Relaxed surfaces of MgEu4P2C3 (Pnma)

Miller indices refer to the conventional cell with roughly a = 7.6 Å, b = 13.8 Å, c = 7.5 Å. A slab's termination, or an adsorbate's site, needn't be the most stable one. Unless it was free, the lattice is the bulk crystal's, which may come from another functional.

A (010) slab with N added as an adsorbate (C12Eu16Mg4NP8, net moment 111 μB), relaxed in r2SCAN with the first 26 atoms held:
41
Lattice="7.5751 0 0 0 7.6187 0 0 0 27.5964" pbc="T T F"
P 7.474 2.272 6.598
P 3.889 6.081 6.598
Eu 2.341 3.65 7.159
Eu 1.446 7.46 7.159
Eu 5.172 0.841 7.505
Eu 6.191 4.65 7.505
C 3.501 2.391 9.105
C 4.418 3.357 9.062
C 0.287 6.2 9.105
C 6.945 7.167 9.062
C 2.55 1.445 9.154
Mg 0.235 1.866 9.155
C 1.237 5.254 9.154
Mg 3.553 5.675 9.155
Eu 4.915 0.917 10.811
Eu 6.448 4.727 10.811
Eu 2.34 3.598 11.164
Eu 1.448 7.408 11.164
P 7.329 2.114 11.787
P 4.034 5.923 11.787
P 3.541 1.695 13.309
P 0.246 5.505 13.309
Eu 6.128 0.211 13.932
Eu 5.235 4.02 13.932
Eu 1.127 2.892 14.286
Eu 2.66 6.701 14.286
C 5.015 6.156 15.849
C 0.61 0.452 15.94
Mg 4.033 1.95 15.924
Mg 7.333 5.804 15.94
C 7.264 1.41 15.999
C 6.332 2.376 16
C 4.082 5.206 15.983
C 3.178 4.229 16.094
Eu 1.35 2.933 17.536
Eu 2.442 6.741 17.592
Eu 5.211 4.004 17.989
Eu 6.078 0.147 18.064
P 0.1 5.315 18.442
P 3.632 1.5 18.577
N 4.025 7.525 18.986
